Relaxed structures: AgAl with Cu on 2 of 10 Ag sites

The cell and atoms relaxed within their starting symmetry. The learned potential PET-MAD chose the sites of any additives.

The crystal (Ag8Al10Cu2), relaxed in r2SCAN:
20
Lattice="5.0145 0.0114 -0.0078 2.5241 7.2377 -0.0017 1.6643 2.8995 8.7949" pbc="T T T"
Al 0.816 1.415 1.144
Al 3.327 2.899 1.107
Al 5.832 4.38 1.134
Al 3.398 5.836 1.172
Al 5.911 7.199 1.169
Ag 2.516 1.375 3.229
Ag 5.022 2.901 3.229
Ag 2.515 4.419 3.226
Cu 5.03 5.823 3.169
Cu 7.546 7.221 3.168
Ag 4.189 4.371 5.53
Ag 6.645 5.839 5.47
Ag 4.142 7.213 5.476
Ag 6.71 8.684 5.534
Ag 1.69 2.902 5.574
Al 3.363 2.907 7.72
Al 5.845 4.361 7.704
Al 3.316 5.801 7.699
Al 5.835 7.253 7.693
Al 8.381 8.689 7.708
